Relaxed structures from a DFT study of In on Si's site at the 30° Shockley partial in Si (Fd-3m)

They can include metastable forms and reference structures, such as a clean host or a free molecule. Learned potentials proposed many of the starting structures, and made any amorphous part.

The defect in the dipole's cell (InSi575, charge +1), relaxed in r2SCAN:
576
Lattice="20.5541 -18.8822 0.9265 19.5229 18.8822 -0.7957 0 0 15.3992" pbc="T T T"
Si 11.99 9.038 -0.33
Si 27.566 9.825 -0.262
Si 16.497 5.89 -0.159
Si 25.382 6.669 -0.175
Si 25.361 9.019 -0.185
Si 14.231 9.817 -0.213
Si 14.26 12.189 -0.199
Si 21.016 2.74 -0.051
Si 16.548 3.532 -0.09
Si 23.225 3.529 -0.074
Si 23.171 5.882 -0.128
Si 18.724 6.667 -0.13
Si 18.706 9.025 -0.147
Si 20.93 9.806 -0.14
Si 20.942 12.164 -0.111
Si 23.161 12.95 -0.135
Si 16.503 12.957 -0.128
Si 23.201 15.307 -0.067
Si 16.567 15.319 -0.047
Si 18.808 16.107 -0.022
Si 12.376 -0.408 0.139
Si 14.548 0.391 0.065
Si 21.115 0.386 0.057
Si 25.743 -2.75 0.243
Si 12.421 -2.777 0.266
Si 10.287 -6.034 0.438
Si 10.283 -3.726 0.436
Si 30.14 -3.49 0.371
Si 30.275 -5.855 0.475
Si 8.047 -6.726 0.556
Si 5.882 -2.77 0.669
In 32.543 -2.726 0.789
Si 5.955 -0.389 0.846
Si 3.79 0.414 0.94
Si 39.555 -0.407 1.07
Si 37.362 0.396 1.129
Si 4.066 2.767 1.164
Si 6.334 3.535 1.241
Si 6.377 5.899 1.317
Si 32.842 -0.245 1.39
Si 33.116 3.606 1.456
Si 33.135 5.947 1.498
Si 8.626 6.654 1.513
Si 28.699 6.718 1.617
Si 28.686 9.056 1.635
Si 10.873 9.857 1.565
Si 9.185 -0.622 1.715
Si 10.947 2.698 1.676
Si 30.894 2.903 1.671
Si 13.133 5.885 1.671
Si 26.504 5.894 1.739
Si 15.365 6.67 1.75
Si 15.356 9.035 1.725
Si 24.254 9.799 1.749
Si 13.171 3.52 1.756
Si 26.548 3.541 1.79
Si 19.841 5.881 1.804
Si 22.059 6.663 1.797
Si 22.038 9.017 1.782
Si 17.589 9.811 1.773
Si 24.255 12.148 1.772
Si 17.61 12.173 1.802
Si 19.84 12.955 1.822
Si 28.835 -0.381 1.943
Si 24.475 0.388 1.936
Si 17.677 2.745 1.857
Si 24.348 2.742 1.851
Si 19.895 3.526 1.863
Si 19.897 15.314 1.899
Si 22.12 16.109 1.88
Si 15.592 -0.398 2.038
Si 22.268 -0.401 1.973
Si 11.244 0.372 2.035
Si 17.798 0.391 2
Si 17.967 -16.114 2.11
Si 20.191 -15.319 2.085
Si 20.17 -3.535 2.11
Si 15.722 -2.754 2.127
Si 22.386 -2.754 2.114
Si 20.242 -12.96 2.159
Si 15.822 -12.157 2.217
Si 22.47 -12.178 2.17
Si 15.822 -9.806 2.238
Si 22.484 -9.818 2.199
Si 18.037 -9.026 2.198
Si 24.715 -9.04 2.241
Si 18.013 -6.672 2.182
Si 24.703 -6.678 2.218
Si 13.569 -5.906 2.246
Si 20.23 -5.891 2.169
Si 13.523 -3.551 2.192
Si 26.864 -3.523 2.228
Si 26.932 -5.889 2.29
Si 9.171 -2.881 2.327
Si 29.08 -2.718 2.281
Si 30.871 0.654 2.306
Si 29.198 -9.846 2.393
Si 11.386 -9.066 2.356
Si 11.373 -6.727 2.374
Si 31.441 -6.637 2.438
Si 6.943 -5.955 2.499
Si 6.963 -3.616 2.545
Si 33.702 -5.896 2.647
Si 7.257 0.37 2.696
Si 36.066 -2.769 2.843
Si 33.852 -3.547 2.866
Si 2.722 -0.404 2.858
Si 0.531 0.403 2.915
Si 36.298 -0.407 3.06
Si 7.478 2.71 3.149
Si 34.15 0.447 3.192
Si 34.215 2.812 3.354
Si 32.026 6.717 3.44
Si 9.747 3.438 3.533
Si 9.751 5.829 3.471
Si 11.988 9.037 3.518
Si 29.785 3.731 3.566
Si 29.783 6.037 3.56
Si 11.985 6.655 3.569
Si 14.23 9.809 3.641
Si 27.581 9.811 3.588
Si 14.314 2.739 3.722
Si 27.651 2.767 3.719
Si 16.492 5.886 3.69
Si 23.181 5.881 3.719
Si 18.719 6.666 3.72
Si 25.393 6.672 3.672
Si 18.706 9.025 3.701
Si 25.368 9.022 3.663
Si 20.931 9.807 3.709
Si 14.254 12.181 3.663
Si 20.948 12.166 3.736
Si 16.497 12.956 3.728
Si 23.17 12.952 3.712
Si 27.693 0.398 3.836
Si 21.024 2.741 3.797
Si 16.541 3.526 3.761
Si 23.234 3.526 3.773
Si 16.594 15.317 3.841
Si 23.222 15.311 3.777
Si 18.82 16.109 3.849
Si 18.952 -0.396 3.915
Si 25.518 -0.399 3.911
Si 14.435 0.388 3.946
Si 21.157 0.387 3.895
Si 21.28 -16.112 4.004
Si 23.521 -15.318 4.023
Si 19.051 -2.751 4.025
Si 12.222 -0.426 4.045
Si 16.897 -15.296 4.059
Si 23.578 -12.958 4.098
Si 16.927 -12.942 4.127
Si 19.144 -12.165 4.093
Si 19.147 -9.809 4.121
Si 21.369 -9.031 4.121
Si 21.346 -6.674 4.104
Si 16.9 -5.893 4.108
Si 23.57 -5.897 4.128
Si 16.843 -3.538 4.052
Si 23.502 -3.541 4.068
Si 12.413 -2.773 4.122
Si 25.715 -2.748 4.109
Si 25.819 -12.183 4.159
Si 25.843 -9.816 4.179
Si 14.712 -9.03 4.173
Si 14.69 -6.679 4.16
Si 28.089 -6.654 4.24
Si 12.507 -9.832 4.254
Si 28.083 -9.034 4.292
Si 10.244 -5.915 4.295
Si 30.329 -5.834 4.335
Si 10.224 -3.553 4.299
Si 30.348 -3.447 4.258
Si 8.045 -6.725 4.407
Si 5.923 -2.789 4.511
Si 6.135 -0.427 4.634
Si 32.637 -2.726 4.681
Si 3.928 0.396 4.745
Si 30.927 0.627 4.751
Si 39.505 -0.404 4.964
Si 37.312 0.404 5.039
Si 4.086 2.76 5.004
Si 32.983 -0.391 5.054
Si 6.348 3.525 5.075
Si 6.385 5.893 5.157
Si 33.13 3.633 5.287
Si 33.139 5.966 5.348
Si 30.93 2.879 5.396
Si 8.631 6.651 5.358
Si 10.873 9.847 5.419
Si 10.92 2.683 5.541
Si 13.123 5.872 5.524
Si 28.693 6.727 5.521
Si 28.685 9.063 5.513
Si 13.155 3.503 5.61
Si 26.54 3.546 5.642
Si 19.844 5.882 5.65
Si 26.498 5.898 5.598
Si 15.359 6.657 5.6
Si 22.061 6.662 5.642
Si 15.356 9.022 5.574
Si 22.038 9.015 5.629
Si 17.589 9.803 5.623
Si 24.254 9.796 5.597
Si 24.252 12.145 5.625
Si 28.976 -0.357 5.696
Si 17.682 2.744 5.701
Si 24.341 2.745 5.71
Si 19.898 3.526 5.709
Si 17.613 12.165 5.651
Si 19.844 12.951 5.668
Si 22.14 16.11 5.725
Si 15.627 -0.399 5.843
Si 17.824 0.391 5.819
Si 24.439 0.391 5.831
Si 19.918 15.309 5.753
Si 20.189 -15.314 5.943
Si 22.242 -0.401 5.853
Si 17.964 -16.109 5.973
Si 20.241 -12.955 6.013
Si 22.469 -12.17 6.024
Si 22.488 -9.81 6.049
Si 18.011 -6.67 6.037
Si 20.227 -5.89 6.023
Si 13.528 -3.555 6.04
Si 20.163 -3.535 5.966
Si 15.725 -2.754 5.968
Si 22.376 -2.754 5.972
Si 11.087 0.351 5.985
Si 15.828 -12.15 6.064
Si 15.823 -9.801 6.09
Si 18.038 -9.023 6.05
Si 24.721 -9.03 6.093
Si 24.713 -6.667 6.066
Si 13.573 -5.909 6.089
Si 26.947 -5.877 6.137
Si 26.913 -3.509 6.053
Si 29.155 -2.691 6.113
Si 29.2 -9.848 6.242
Si 11.386 -9.067 6.183
Si 11.376 -6.73 6.176
Si 31.443 -6.652 6.302
Si 9.147 -2.872 6.304
Si 6.938 -5.958 6.354
Si 6.948 -3.621 6.422
Si 33.69 -5.894 6.504
Si 33.735 -3.522 6.622
Si 7.092 0.399 6.648
Si 35.999 -2.76 6.675
Si 2.787 -0.403 6.657
Si 0.593 0.404 6.73
Si 36.155 -0.396 6.945
Si 9.141 -0.619 6.959
Si 7.448 2.728 7.019
Si 33.944 0.423 7.069
Si 34.16 2.786 7.192
Si 9.744 5.833 7.325
Si 32.026 6.723 7.292
Si 9.732 3.445 7.388
Si 29.848 3.55 7.398
Si 29.827 5.91 7.401
Si 11.982 6.651 7.42
Si 11.99 9.031 7.369
Si 27.565 9.827 7.441
Si 16.5 5.881 7.536
Si 25.381 6.671 7.525
Si 25.361 9.02 7.515
Si 14.232 9.807 7.484
Si 14.258 12.177 7.504
Si 27.843 0.417 7.636
Si 14.327 2.738 7.568
Si 21.014 2.742 7.649
Si 27.658 2.764 7.561
Si 16.549 3.526 7.606
Si 23.223 3.531 7.626
Si 23.17 5.883 7.572
Si 18.724 6.664 7.568
Si 18.709 9.022 7.551
Si 20.933 9.803 7.558
Si 20.945 12.161 7.587
Si 23.164 12.949 7.563
Si 16.5 12.954 7.572
Si 23.212 15.305 7.632
Si 25.63 -0.396 7.73
Si 16.567 15.316 7.66
Si 18.81 16.108 7.68
Si 21.296 -16.111 7.849
Si 12.376 -0.41 7.838
Si 18.908 -0.396 7.777
Si 14.548 0.39 7.764
Si 21.113 0.388 7.756
Si 16.862 -15.316 7.912
Si 23.534 -15.319 7.863
Si 23.584 -12.96 7.942
Si 19.133 -12.173 7.945
Si 16.829 -3.536 7.904
Si 23.526 -3.535 7.907
Si 19.035 -2.751 7.876
Si 25.755 -2.747 7.943
Si 16.911 -12.957 7.977
Si 25.825 -12.189 8.004
Si 19.146 -9.814 7.97
Si 25.845 -9.82 8.026
Si 14.705 -9.032 8.024
Si 21.369 -9.031 7.971
Si 14.679 -6.682 8.013
Si 21.352 -6.673 7.952
Si 16.889 -5.891 7.96
Si 23.578 -5.893 7.976
Si 12.42 -2.778 7.965
Si 12.491 -9.815 8.107
Si 28.083 -9.037 8.141
Si 28.086 -6.656 8.092
Si 10.287 -6.035 8.139
Si 10.283 -3.726 8.136
Si 30.325 -3.442 8.129
Si 30.322 -5.834 8.19
Si 8.047 -6.724 8.257
Si 5.89 -2.769 8.368
Si 32.596 -2.716 8.528
Si 5.956 -0.389 8.546
Si 3.792 0.415 8.642
Si 39.555 -0.406 8.771
Si 37.362 0.398 8.833
Si 4.068 2.768 8.865
Si 6.335 3.534 8.941
Si 32.82 -0.381 9.006
Si 6.377 5.898 9.016
Si 33.114 3.606 9.155
Si 33.133 5.945 9.196
Si 8.625 6.651 9.212
Si 28.698 6.718 9.32
Si 28.686 9.056 9.338
Si 10.874 9.841 9.267
Si 9.185 -0.623 9.415
Si 10.947 2.696 9.375
Si 30.905 2.869 9.366
Si 13.133 5.88 9.371
Si 26.502 5.896 9.439
Si 15.369 6.656 9.443
Si 15.363 9.013 9.414
Si 24.253 9.799 9.449
Si 24.345 2.745 9.55
Si 13.171 3.517 9.456
Si 26.545 3.543 9.489
Si 19.84 5.881 9.504
Si 22.058 6.663 9.497
Si 22.038 9.017 9.483
Si 17.591 9.806 9.47
Si 24.256 12.148 9.472
Si 17.613 12.167 9.5
Si 19.843 12.952 9.517
Si 28.825 -0.381 9.644
Si 24.47 0.391 9.634
Si 17.676 2.745 9.557
Si 19.894 3.526 9.563
Si 19.912 15.31 9.59
Si 22.131 16.109 9.574
Si 15.591 -0.398 9.739
Si 22.264 -0.4 9.671
Si 11.244 0.37 9.735
Si 17.797 0.391 9.7
Si 17.967 -16.115 9.81
Si 20.191 -15.318 9.785
Si 20.164 -3.536 9.805
Si 15.719 -2.753 9.828
Si 22.378 -2.754 9.804
Si 20.241 -12.96 9.859
Si 15.821 -12.159 9.917
Si 22.47 -12.177 9.87
Si 15.82 -9.809 9.938
Si 22.485 -9.817 9.897
Si 18.035 -9.027 9.897
Si 24.717 -9.039 9.94
Si 18.011 -6.673 9.881
Si 24.704 -6.677 9.916
Si 13.568 -5.905 9.947
Si 20.227 -5.891 9.867
Si 13.522 -3.551 9.893
Si 26.894 -3.527 9.909
Si 26.935 -5.89 9.991
Si 9.172 -2.882 10.028
Si 29.121 -2.709 9.989
Si 30.886 0.608 9.978
Si 29.199 -9.849 10.094
Si 11.385 -9.064 10.059
Si 11.373 -6.726 10.076
Si 31.448 -6.659 10.148
Si 6.943 -5.954 10.2
Si 6.965 -3.616 10.246
Si 33.699 -5.909 10.345
Si 33.745 -3.541 10.422
Si 7.258 0.369 10.396
Si 36.016 -2.776 10.516
Si 2.721 -0.405 10.558
Si 0.529 0.401 10.616
Si 36.287 -0.422 10.75
Si 7.477 2.709 10.848
Si 34.119 0.374 10.862
Si 34.199 2.756 11.03
Si 32.026 6.712 11.139
Si 9.747 3.435 11.232
Si 9.75 5.825 11.17
Si 11.99 9.028 11.22
Si 29.791 3.708 11.258
Si 29.786 6.019 11.255
Si 11.985 6.649 11.269
Si 14.239 9.785 11.321
Si 27.58 9.812 11.289
Si 14.267 12.142 11.337
Si 14.314 2.739 11.423
Si 27.648 2.766 11.415
Si 16.492 5.885 11.392
Si 23.18 5.882 11.42
Si 18.719 6.665 11.42
Si 25.391 6.673 11.372
Si 18.706 9.024 11.401
Si 25.367 9.023 11.364
Si 20.93 9.807 11.408
Si 20.948 12.166 11.436
Si 16.5 12.949 11.424
Si 23.17 12.952 11.411
Si 27.685 0.4 11.537
Si 21.023 2.742 11.497
Si 16.54 3.526 11.462
Si 23.232 3.527 11.473
Si 16.591 15.312 11.5
Si 23.222 15.31 11.477
Si 18.819 16.104 11.521
Si 18.951 -0.395 11.616
Si 25.512 -0.401 11.606
Si 14.435 0.388 11.646
Si 21.156 0.388 11.595
Si 21.279 -16.114 11.703
Si 23.519 -15.319 11.722
Si 23.495 -3.545 11.748
Si 19.05 -2.75 11.724
Si 12.222 -0.426 11.745
Si 16.881 -15.319 11.757
Si 16.917 -12.961 11.824
Si 23.576 -12.96 11.798
Si 19.135 -12.174 11.792
Si 19.142 -9.817 11.819
Si 21.364 -9.036 11.819
Si 21.342 -6.679 11.801
Si 16.9 -5.893 11.807
Si 23.566 -5.901 11.824
Si 16.843 -3.539 11.751
Si 12.413 -2.773 11.824
Si 25.704 -2.751 11.779
Si 25.817 -12.186 11.858
Si 25.84 -9.819 11.879
Si 14.711 -9.031 11.872
Si 14.69 -6.681 11.86
Si 28.085 -6.662 11.941
Si 12.507 -9.836 11.955
Si 28.08 -9.04 11.992
Si 10.244 -5.913 11.996
Si 30.324 -5.846 12.035
Si 10.224 -3.553 12.001
Si 30.336 -3.459 11.978
Si 8.044 -6.724 12.108
Si 5.923 -2.788 12.211
Si 32.633 -2.749 12.332
Si 6.135 -0.427 12.333
Si 3.927 0.394 12.444
Si 30.927 0.592 12.436
Si 39.494 -0.41 12.658
Si 37.298 0.392 12.736
Si 4.085 2.757 12.703
Si 32.98 -0.423 12.761
Si 6.347 3.523 12.774
Si 6.384 5.89 12.857
Si 33.128 3.603 12.971
Si 33.138 5.944 13.042
Si 30.929 2.849 13.09
Si 8.629 6.648 13.056
Si 10.871 9.845 13.117
Si 10.92 2.684 13.241
Si 13.123 5.873 13.226
Si 28.695 6.722 13.214
Si 28.686 9.059 13.209
Si 13.155 3.505 13.311
Si 26.54 3.545 13.341
Si 26.498 5.897 13.296
Si 15.359 6.662 13.301
Si 22.06 6.663 13.342
Si 15.354 9.026 13.273
Si 22.036 9.017 13.33
Si 17.589 9.805 13.322
Si 24.252 9.797 13.298
Si 24.251 12.146 13.326
Si 17.614 12.166 13.348
Si 28.963 -0.37 13.388
Si 17.681 2.746 13.403
Si 24.342 2.744 13.408
Si 19.898 3.527 13.41
Si 19.843 5.883 13.351
Si 19.844 12.952 13.367
Si 19.906 15.311 13.44
Si 22.131 16.109 13.42
Si 15.627 -0.399 13.543
Si 17.824 0.393 13.521
Si 24.439 0.39 13.531
Si 20.182 -15.32 13.641
Si 22.242 -0.402 13.552
Si 17.957 -16.12 13.668
Si 20.235 -12.962 13.711
Si 22.463 -12.176 13.722
Si 22.481 -9.817 13.747
Si 18.036 -9.028 13.749
Si 18.01 -6.673 13.735
Si 20.226 -5.893 13.721
Si 13.53 -3.555 13.741
Si 20.166 -3.537 13.662
Si 26.854 -3.524 13.726
Si 15.727 -2.754 13.668
Si 22.381 -2.756 13.665
Si 11.087 0.352 13.685
Si 15.824 -12.16 13.761
Si 15.821 -9.808 13.788
Si 24.713 -9.039 13.791
Si 24.701 -6.677 13.763
Si 13.574 -5.909 13.788
Si 26.931 -5.89 13.834
Si 29.065 -2.712 13.781
Si 29.198 -9.853 13.943
Si 11.387 -9.069 13.882
Si 11.377 -6.731 13.876
Si 31.442 -6.654 14.001
Si 9.145 -2.871 14.005
Si 6.936 -5.957 14.054
Si 6.945 -3.62 14.124
Si 33.711 -5.943 14.162
Si 33.818 -3.607 14.179
Si 36.026 -2.778 14.338
Si 7.091 0.399 14.348
Si 2.782 -0.404 14.355
Si 0.588 0.398 14.423
Si 36.146 -0.411 14.645
Si 9.141 -0.618 14.659
Si 7.448 2.729 14.719
Si 33.939 0.416 14.78
Si 34.165 2.785 14.887
Si 9.744 5.835 15.025
Si 32.029 6.712 14.986
Si 9.731 3.447 15.088
Si 29.846 3.547 15.089
Si 29.828 5.907 15.094
Si 11.982 6.656 15.121
Si 27.847 0.415 15.336
Si 14.327 2.74 15.269
Si 27.657 2.761 15.259
Si 25.632 -0.399 15.428
Si 21.29 -16.117 15.546
Si 18.909 -0.397 15.477
Si 16.862 -15.317 15.609
Si 23.528 -15.325 15.562
Si 23.577 -12.968 15.641
Si 19.132 -12.174 15.644
Si 16.834 -3.537 15.603
Si 23.519 -3.536 15.608
Si 19.042 -2.752 15.576
Si 16.911 -12.957 15.677
Si 25.817 -12.201 15.703
Si 19.145 -9.815 15.67
Si 25.831 -9.837 15.725
Si 14.706 -9.035 15.722
Si 21.368 -9.033 15.67
Si 14.68 -6.683 15.712
Si 21.35 -6.674 15.651
Si 16.89 -5.893 15.659
Si 23.576 -5.895 15.676
Si 12.493 -9.821 15.803
Si 28.064 -9.06 15.84
Si 28.061 -6.69 15.789
